Relaxed structures from a DFT study of the CsCl-type NiAl(110) / 15 atomic planes of Ta-terminated rock-salt TaN(111) / CsCl-type NiAl(110) junction

They can include metastable forms and reference structures, such as a clean host or a free molecule. Learned potentials proposed many of the starting structures, and made any amorphous part.

The stack (Al80N77Ni80Ta88), relaxed in r2SCAN under constraints:
325
Lattice="8.1417 0 0 0.1958 11.368 0 0 0 52" pbc="T T F"
Ni 2.035 0 6.5
Ni 6.106 0 6.5
Al 0.024 1.421 6.5
Al 4.095 1.421 6.5
Ni 2.084 2.842 6.5
Ni 6.155 2.842 6.5
Al 0.073 4.263 6.5
Al 4.144 4.263 6.5
Ni 2.133 5.684 6.5
Ni 6.204 5.684 6.5
Al 0.122 7.105 6.5
Al 4.193 7.105 6.5
Ni 2.182 8.526 6.5
Ni 6.253 8.526 6.5
Al 0.171 9.947 6.5
Al 4.242 9.947 6.5
Ni 0 0 8.53
Ni 4.071 0 8.53
Al 2.06 1.421 8.53
Al 6.131 1.421 8.53
Ni 0.049 2.842 8.53
Ni 4.12 2.842 8.53
Al 2.109 4.263 8.53
Al 6.18 4.263 8.53
Ni 0.098 5.684 8.53
Ni 4.169 5.684 8.53
Al 2.158 7.105 8.53
Al 6.229 7.105 8.53
Ni 0.147 8.526 8.53
Ni 4.218 8.526 8.53
Al 2.207 9.947 8.53
Al 6.278 9.947 8.53
Al 4.103 1.42 10.524
Al 8.155 1.453 10.523
Ni 2.086 2.9 10.511
Ni 2.163 8.468 10.52
Al 4.249 9.904 10.536
Al 8.3 9.93 10.537
Ni 2.233 11.352 10.508
Ni 6.128 2.868 10.578
Al 4.144 4.291 10.567
Al 8.204 4.284 10.572
Ni 2.133 5.698 10.585
Ni 6.195 5.692 10.565
Al 4.195 7.1 10.592
Al 8.25 7.089 10.574
Ni 6.262 8.501 10.595
Ni 6.309 11.357 10.594
Al 2.071 1.493 12.444
Ni 0.03 0.044 12.479
Ni 4.122 2.839 12.536
Al 2.183 9.845 12.474
Ni 4.244 11.307 12.482
Al 6.145 1.416 12.611
Ni 8.182 2.878 12.576
Al 2.118 4.276 12.632
Al 6.19 4.257 12.648
Ni 8.236 5.696 12.639
Ni 8.257 8.51 12.591
Al 6.256 9.966 12.649
Ni 4.16 5.695 12.663
Al 2.142 7.092 12.675
Al 6.2 7.105 12.69
Ni 4.211 8.499 12.651
Ni 2.215 11.359 14.203
Al 4.062 1.258 14.455
Al 8.3 10.144 14.492
Al 0.194 1.481 14.572
Ni 2.25 2.762 14.625
Al 4.24 4.1 14.604
Al 8.091 7.209 14.646
Al 0.15 4.274 14.658
Al 4.226 7.102 14.724
Ni 2.002 8.571 14.705
Al 4.072 9.923 14.655
Ni 6.102 0.115 14.808
Ni 6.233 2.704 14.781
Ni 6.168 5.52 14.797
Ni 2.189 5.665 14.782
Ni 6.226 8.855 14.888
Ta 2.263 0.062 16.674
Ta 4.462 2.195 16.894
Ta 1.427 3.166 16.929
Ta 6.123 7.204 16.882
Ta 0.247 9.115 16.921
Ta 7.297 1.096 17.012
Ta 6.705 4.169 16.954
Ta 3.769 5.276 16.965
Ta 0.821 6.136 16.962
Ta 3.123 8.293 17.025
Ta 5.345 10.378 17.048
N 1.049 1.298 18.033
N 7.254 10.606 18.008
N 3.213 3.455 18.138
N 3.827 0.514 18.192
N 5.54 5.524 18.181
N 2.564 6.544 18.203
N 4.923 8.502 18.153
N 1.81 9.896 18.15
N 6.091 2.565 18.296
N 7.677 7.585 18.305
N 0.253 4.591 18.353
Ta 5.721 0.699 19.333
Ta 1.395 8.005 19.274
Ta 3.647 10.016 19.263
Ta 7.999 2.747 19.367
Ta 6.467 9.188 19.445
Ta 2.538 1.838 19.504
Ta 2.16 4.826 19.475
Ta 4.35 6.846 19.472
Ta 0.544 11.175 19.492
Ta 4.839 3.933 19.554
Ta 7.061 5.956 19.667
N 4.458 2.035 20.564
N 6.746 4.054 20.625
N 0.831 6.299 20.645
N 0.161 9.286 20.556
N 2.448 11.309 20.559
N 3.052 8.406 20.669
N 7.231 1.314 20.799
N 1.364 3.355 20.843
N 5.931 7.542 20.82
N 5.207 10.496 20.779
N 3.568 5.494 20.952
Ta 7.164 10.798 21.832
Ta 1.015 1.462 21.92
Ta 3.29 3.578 21.926
Ta 5.513 5.636 21.933
Ta 3.722 0.623 22.037
Ta 7.821 7.701 22.005
Ta 1.693 9.796 22.003
Ta 5.978 2.628 22.072
Ta 8.219 4.699 22.098
Ta 2.344 6.852 22.129
Ta 4.629 8.794 22.17
N 5.648 0.728 23.058
N 7.907 2.809 23.137
N 1.968 4.932 23.172
N 4.261 6.93 23.188
N 6.485 9.167 23.188
N 3.483 10.226 23.256
N 2.526 2.136 23.354
N 4.782 4.159 23.4
N 6.994 6.245 23.412
N 0.489 11.292 23.368
N 1.096 8.361 23.519
Ta 2.155 0.275 24.39
Ta 4.44 2.25 24.442
Ta 0.76 6.458 24.442
Ta 6.679 4.35 24.472
Ta 3.03 8.466 24.487
Ta 5.266 10.6 24.543
Ta 7.079 1.386 24.565
Ta 1.253 3.437 24.642
Ta 3.493 5.518 24.623
Ta 5.74 7.614 24.615
Ta 7.959 9.669 24.721
N 3.194 3.618 25.631
N 0.843 1.565 25.686
N 5.406 5.723 25.705
N 1.753 9.916 25.714
N 3.724 0.696 25.843
N 7.62 7.763 25.75
N 5.929 2.825 25.934
N 8.192 4.998 25.907
N 2.277 7.019 25.943
N 4.492 9.12 25.986
N 6.812 11.2 26.003
Ta 7.851 3.099 26.93
Ta 1.928 5.13 27.034
Ta 4.192 7.213 27.028
Ta 6.431 9.321 27.004
Ta 2.42 2.205 27.108
Ta 4.622 4.269 27.145
Ta 0.583 11.322 27.075
Ta 6.913 6.286 27.208
Ta 1.011 8.377 27.185
Ta 3.232 10.474 27.215
Ta 5.318 1.124 27.264
N 6.536 4.396 28.186
N 0.689 6.483 28.22
N 7.194 1.448 28.27
N 2.903 8.565 28.253
N 5.148 10.628 28.292
N 4.188 2.544 28.425
N 1.843 0.658 28.549
N 1.169 3.592 28.476
N 3.427 5.803 28.458
N 5.696 7.828 28.476
N 7.9 9.937 28.523
Ta 3.024 3.962 29.495
Ta 5.342 5.914 29.519
Ta 7.586 8.037 29.538
Ta 3.759 0.764 29.616
Ta 1.697 10.124 29.556
Ta 6.004 2.87 29.66
Ta 8.005 5.078 29.66
Ta 2.144 7.087 29.718
Ta 4.401 9.168 29.705
Ta 6.668 11.281 29.732
Ta 0.52 1.939 29.804
N 0.237 0.05 30.842
N 4.077 7.263 30.763
N 6.327 9.37 30.792
N 2.473 2.265 30.871
N 1.75 5.196 30.852
N 4.642 4.328 30.955
N 6.846 6.457 31.024
N 0.938 8.65 30.998
N 5.221 1.436 31.125
N 7.524 3.464 31.07
N 3.186 10.731 31.063
Ta 0.63 6.756 32.017
Ta 2.868 8.825 32.017
Ta 5.103 10.891 32.115
Ta 7.145 1.581 32.162
Ta 1.183 3.521 32.211
Ta 3.358 5.825 32.207
Ta 5.569 7.909 32.202
Ta 1.731 0.704 32.289
Ta 7.822 9.974 32.272
Ta 4.043 2.743 32.385
Ta 6.27 4.741 32.37
N 7.46 8.112 33.314
N 1.589 10.199 33.321
N 3.608 0.855 33.389
N 8.077 5.102 33.406
N 2.179 7.292 33.406
N 5.918 2.886 33.526
N 2.69 4.183 33.534
N 5.12 6.234 33.488
N 4.41 9.273 33.486
N 6.489 0.048 33.556
N 0.449 2.135 33.69
Ta 4.563 4.443 34.563
Ta 6.235 9.545 34.615
Ta 0.172 0.265 34.704
Ta 2.381 2.357 34.662
Ta 1.588 5.628 34.69
Ta 6.855 6.59 34.724
Ta 3.86 7.503 34.719
Ta 0.959 8.629 34.688
Ta 3.238 10.575 34.74
Ta 5.191 1.238 34.78
Ta 7.461 3.583 34.933
Ni 3.611 3.168 36.829
Ni 3.552 5.823 36.808
Ni 3.464 8.936 36.848
Ni 3.361 0.576 36.89
Ni 7.594 8.834 36.854
Ni 7.283 0.352 36.954
Al 1.487 4.362 37.042
Al 5.694 4.641 37.025
Ni 7.786 5.901 36.967
Al 1.588 7.346 36.997
Al 5.54 7.491 36.971
Al 1.472 10.313 36.988
Al 5.43 10.403 37.01
Al 1.254 1.69 37.069
Al 5.501 1.856 37.308
Ni 7.533 3.135 37.372
Al 3.488 4.58 38.988
Ni 1.486 5.987 39.031
Ni 5.52 6.053 39.04
Al 3.526 7.434 38.96
Al 7.602 7.425 38.974
Ni 5.585 8.848 39.009
Ni 1.502 8.852 38.996
Al 7.628 10.249 38.997
Al 3.544 10.281 38.992
Ni 1.374 0.312 39.076
Ni 5.427 0.267 39.124
Al 3.412 1.771 39.058
Ni 1.382 3.129 39.141
Al 7.565 4.654 39.144
Al 7.481 1.668 39.19
Ni 5.509 3.256 39.165
Ni 3.47 6.031 41.048
Ni 3.416 0.3 41.076
Ni 7.46 0.269 41.123
Al 1.392 1.724 41.118
Al 5.446 1.742 41.113
Ni 3.443 3.185 41.054
Ni 7.504 3.182 41.135
Al 1.439 4.598 41.1
Al 5.494 4.634 41.118
Ni 7.571 6.055 41.116
Al 1.487 7.437 41.058
Al 5.548 7.44 41.067
Ni 3.541 8.84 41.072
Ni 7.625 8.835 41.055
Al 5.6 10.236 41.095
Al 1.538 10.254 41.072
Ni 1.357 0.322 43.114
Ni 5.428 0.322 43.114
Al 3.417 1.743 43.114
Al 7.488 1.743 43.114
Ni 1.406 3.164 43.114
Ni 5.477 3.164 43.114
Al 3.466 4.585 43.114
Al 7.537 4.585 43.114
Ni 1.455 6.006 43.114
Ni 5.526 6.006 43.114
Al 3.515 7.427 43.114
Al 7.586 7.427 43.114
Ni 1.504 8.848 43.114
Ni 5.575 8.848 43.114
Al 3.564 10.269 43.114
Al 7.635 10.269 43.114
Ni 3.393 0.322 45.144
Ni 7.464 0.322 45.144
Al 1.382 1.743 45.144
Al 5.453 1.743 45.144
Ni 3.442 3.164 45.144
Ni 7.513 3.164 45.144
Al 1.431 4.585 45.144
Al 5.502 4.585 45.144
Ni 3.491 6.006 45.144
Ni 7.562 6.006 45.144
Al 1.48 7.427 45.144
Al 5.551 7.427 45.144
Ni 3.54 8.848 45.144
Ni 7.611 8.848 45.144
Al 1.529 10.269 45.144
Al 5.6 10.269 45.144

The stack (Al79N77Ni79Ta88), relaxed in r2SCAN under constraints:
323
Lattice="8.1417 0 0 0.1958 11.368 0 0 0 52" pbc="T T F"
Al 0.034 1.291 6.5
Al 4.105 1.291 6.5
Ni 2.094 2.712 6.5
Ni 6.165 2.712 6.5
Al 0.083 4.133 6.5
Al 4.154 4.133 6.5
Ni 2.143 5.554 6.5
Ni 6.214 5.554 6.5
Al 0.132 6.975 6.5
Al 4.203 6.975 6.5
Ni 2.192 8.396 6.5
Ni 6.263 8.396 6.5
Al 0.181 9.817 6.5
Al 4.252 9.817 6.5
Ni 2.241 11.238 6.5
Ni 6.312 11.238 6.5
Al 2.07 1.291 8.53
Al 6.141 1.291 8.53
Ni 0.059 2.712 8.53
Ni 4.13 2.712 8.53
Al 2.119 4.133 8.53
Al 6.19 4.133 8.53
Ni 0.108 5.554 8.53
Ni 4.179 5.554 8.53
Al 2.168 6.975 8.53
Al 6.239 6.975 8.53
Ni 0.157 8.396 8.53
Ni 4.228 8.396 8.53
Al 2.217 9.817 8.53
Al 6.288 9.817 8.53
Ni 0.206 11.238 8.53
Ni 4.277 11.238 8.53
Al 4.199 6.954 10.546
Ni 6.271 8.362 10.515
Al 0.175 9.799 10.496
Al 4.248 9.836 10.487
Ni 6.31 11.274 10.52
Al 0.037 1.309 10.557
Al 4.099 1.311 10.568
Ni 2.085 2.73 10.582
Ni 6.17 2.734 10.578
Al 0.086 4.13 10.604
Al 4.148 4.137 10.615
Ni 2.146 5.536 10.595
Ni 6.204 5.526 10.56
Al 0.138 6.947 10.555
Ni 2.198 8.381 10.563
Ni 2.226 11.248 10.569
Ni 4.199 8.452 12.431
Ni 0.16 8.413 12.509
Al 6.223 9.806 12.46
Ni 0.201 11.149 12.474
Ni 4.251 11.203 12.513
Al 6.152 1.241 12.601
Al 2.09 1.256 12.617
Ni 4.158 2.69 12.65
Ni 8.233 5.574 12.643
Al 2.157 7.019 12.643
Al 6.238 7.002 12.574
Al 2.216 9.808 12.602
Ni 0.055 2.664 12.66
Al 2.124 4.14 12.689
Al 6.19 4.136 12.667
Ni 4.192 5.657 12.674
Al 0.072 0.964 14.511
Al 4.351 7.499 14.546
Al 7.797 9.696 14.506
Al 4.238 1.174 14.572
Al 4.041 4.183 14.605
Al 8.144 6.986 14.612
Ni 5.021 10.014 14.619
Ni 6.287 2.641 14.701
Al 0.206 4.118 14.662
Ni 6.082 5.622 14.705
Ni 2.044 8.559 14.728
Ni 2.432 11.054 14.71
Ni 2.031 2.428 14.762
Ni 2.27 5.92 14.81
Ta 5.895 0.008 16.57
Ta 6.562 8.305 16.619
Ta 3.713 9.328 16.678
Ta 8.071 2.194 16.831
Ta 2.205 4.161 16.779
Ta 4.433 6.131 16.819
Ta 0.788 10.484 16.814
Ta 2.807 1.093 16.913
Ta 5.085 3.08 16.872
Ta 7.331 5.249 16.949
Ta 1.443 7.312 16.936
N 4.743 1.249 17.933
N 0.194 8.692 17.933
N 3.263 7.589 17.983
N 5.414 9.746 18.01
N 2.633 10.596 18.026
N 7.431 0.509 18.078
N 6.842 3.415 18.053
N 0.986 5.457 18.058
N 6.072 6.776 18.116
N 1.554 2.59 18.169
N 3.743 4.63 18.206
Ta 7.195 10.017 19.144
Ta 1.145 0.701 19.15
Ta 3.422 2.773 19.245
Ta 5.654 4.9 19.184
Ta 7.946 6.975 19.282
Ta 2.009 8.932 19.308
Ta 6.167 1.871 19.447
Ta 2.508 6.034 19.432
Ta 4.742 8.052 19.437
Ta 4.163 11.29 19.375
Ta 0.273 3.93 19.471
N 6.015 11.336 20.428
N 8.095 2.007 20.452
N 2.187 4.137 20.485
N 4.412 6.179 20.496
N 6.648 8.354 20.468
N 0.744 10.452 20.504
N 4.962 3.403 20.649
N 2.671 1.217 20.671
N 7.187 5.45 20.667
N 3.628 9.585 20.658
N 1.263 7.559 20.786
Ta 4.62 1.473 21.705
Ta 6.845 3.543 21.801
Ta 0.959 5.673 21.786
Ta 3.22 7.724 21.778
Ta 7.349 0.491 21.877
Ta 1.427 2.697 21.94
Ta 5.922 6.81 21.931
Ta 5.531 9.76 21.858
Ta 3.686 4.705 21.976
Ta 8.175 8.921 21.964
Ta 2.312 10.854 22.01
N 3.363 2.794 22.926
N 5.607 4.917 22.996
N 7.807 7.016 23.043
N 4.172 11.207 23.046
N 0.991 0.916 23.128
N 1.944 9.003 23.065
N 6.133 1.971 23.209
N 0.217 4.232 23.219
N 2.495 6.221 23.252
N 4.705 8.31 23.279
N 6.942 10.407 23.384
Ta 7.988 2.355 24.242
Ta 2.12 4.318 24.308
Ta 4.39 6.419 24.343
Ta 6.622 8.511 24.333
Ta 2.768 1.303 24.413
Ta 4.78 3.466 24.425
Ta 0.743 10.528 24.358
Ta 7.085 5.504 24.493
Ta 1.188 7.583 24.499
Ta 3.451 9.673 24.492
Ta 5.451 0.353 24.574
N 6.683 3.615 25.529
N 0.891 5.688 25.525
N 7.389 0.63 25.575
N 3.097 7.779 25.576
N 5.327 9.816 25.618
N 1.43 2.769 25.724
N 4.346 1.887 25.848
N 3.637 4.882 25.799
N 5.894 7.065 25.788
N 8.123 9.099 25.816
N 2.192 11.202 25.849
Ta 5.588 5.168 26.804
Ta 3.933 0.007 26.867
Ta 7.788 7.218 26.894
Ta 1.895 9.302 26.875
Ta 6.245 2.02 26.964
Ta 0.081 4.267 26.959
Ta 2.365 6.309 27.037
Ta 6.841 10.468 27.04
Ta 0.741 1.17 27.077
Ta 3.088 3.169 27.129
Ta 4.592 8.349 27.069
N 4.294 6.451 28.046
N 4.934 3.528 28.144
N 6.507 8.579 28.112
N 0.602 10.635 28.113
N 2.658 1.319 28.156
N 1.858 4.524 28.235
N 1.137 7.886 28.332
N 3.419 9.896 28.335
N 5.425 0.611 28.381
N 7.733 2.689 28.404
N 7.035 5.671 28.355
Ta 0.795 6.011 29.331
Ta 7.354 0.795 29.45
Ta 3.053 7.998 29.395
Ta 5.313 10.11 29.441
Ta 1.479 2.773 29.481
Ta 3.629 4.96 29.482
Ta 4.192 1.988 29.593
Ta 5.738 7.118 29.552
Ta 8.003 9.166 29.593
Ta 2.098 11.243 29.578
Ta 6.425 3.941 29.655
N 1.809 9.371 30.611
N 3.829 0.114 30.705
N 6.096 2.072 30.731
N 0.193 4.293 30.718
N 7.631 7.238 30.689
N 5.301 5.363 30.836
N 2.33 6.385 30.828
N 4.534 8.685 30.854
N 6.816 10.712 30.929
N 0.717 1.369 30.956
N 2.934 3.436 30.961
Ta 4.189 6.825 31.878
Ta 6.458 8.799 31.9
Ta 2.599 1.536 32.042
Ta 4.843 3.559 31.993
Ta 1.026 7.979 32.018
Ta 0.58 10.87 32.016
Ta 7.053 5.603 32.08
Ta 3.257 9.989 32.118
Ta 5.378 0.655 32.203
Ta 7.613 2.743 32.158
Ta 1.726 4.715 32.236
N 3.619 5.104 33.184
N 5.819 7.126 33.241
N 2.896 8.145 33.165
N 5.16 10.153 33.202
N 7.248 0.869 33.328
N 0.603 6.244 33.284
N 1.283 2.856 33.352
N 8.057 9.236 33.373
N 1.874 0.052 33.483
N 4.051 2.15 33.471
N 6.326 4.12 33.465
Ta 3.778 0.245 34.487
Ta 5.91 2.314 34.497
Ta 8.16 4.477 34.52
Ta 2.328 6.559 34.523
Ta 4.598 8.534 34.54
Ta 2.876 3.593 34.592
Ta 5.145 5.513 34.632
Ta 7.497 7.437 34.56
Ta 1.725 9.542 34.58
Ta 6.808 10.488 34.611
Ta 0.666 1.302 34.838
Ni 5.046 3.822 36.633
Ni 4.997 1.185 36.701
Ni 0.948 6.974 36.711
Ni 5.118 7.182 36.705
Ni 5.045 9.973 36.718
Ni 1.142 4.097 36.812
Al 7.025 5.583 36.807
Al 2.983 8.399 36.838
Al 7.211 2.758 36.865
Al 3.186 5.474 36.855
Al 7.042 8.589 36.924
Ni 0.896 9.905 36.888
Al 2.95 11.183 36.934
Al 2.983 2.508 36.993
Al 7.034 0.047 37.052
Ni 0.927 1.305 37.306
Al 0.992 5.576 38.837
Al 5.071 5.569 38.822
Al 5.019 2.702 38.86
Ni 3.023 4.156 38.904
Ni 7.061 4.172 38.868
Ni 3.039 6.976 38.861
Ni 7.114 6.98 38.859
Al 1.019 8.388 38.875
Al 5.086 8.418 38.863
Ni 3.095 9.791 38.931
Al 5.135 11.252 38.898
Ni 2.909 1.259 39.029
Ni 7.032 1.361 39.028
Al 0.953 2.824 39.033
Ni 7.164 9.835 38.982
Al 1.068 11.175 39.067
Ni 4.966 1.313 40.917
Ni 5.013 4.171 40.916
Al 3.025 5.582 40.93
Al 7.081 5.572 40.922
Ni 1 6.973 40.926
Ni 5.08 6.979 40.945
Al 3.072 8.387 40.936
Al 7.133 8.381 40.946
Ni 5.149 9.805 40.933
Ni 0.904 1.321 40.999
Al 2.977 2.743 40.971
Al 7.028 2.767 40.975
Ni 0.971 4.203 40.989
Ni 1.049 9.771 41
Al 3.123 11.218 40.986
Al 7.175 11.254 40.988
Ni 2.94 1.304 42.981
Ni 7.011 1.304 42.981
Al 0.929 2.725 42.981
Al 5 2.725 42.981
Ni 2.989 4.146 42.981
Ni 7.06 4.146 42.981
Al 0.978 5.567 42.981
Al 5.049 5.567 42.981
Ni 3.038 6.988 42.981
Ni 7.109 6.988 42.981
Al 1.027 8.409 42.981
Al 5.098 8.409 42.981
Ni 3.087 9.83 42.981
Ni 7.158 9.83 42.981
Al 1.076 11.251 42.981
Al 5.147 11.251 42.981
Ni 0.905 1.304 45.011
Ni 4.976 1.304 45.011
Al 2.965 2.725 45.011
Al 7.035 2.725 45.011
Ni 0.954 4.146 45.011
Ni 5.025 4.146 45.011
Al 3.014 5.567 45.011
Al 7.084 5.567 45.011
Ni 1.003 6.988 45.011
Ni 5.073 6.988 45.011
Al 3.063 8.409 45.011
Al 7.133 8.409 45.011
Ni 1.052 9.83 45.011
Ni 5.122 9.83 45.011
Al 3.111 11.251 45.011
Al 7.182 11.251 45.011
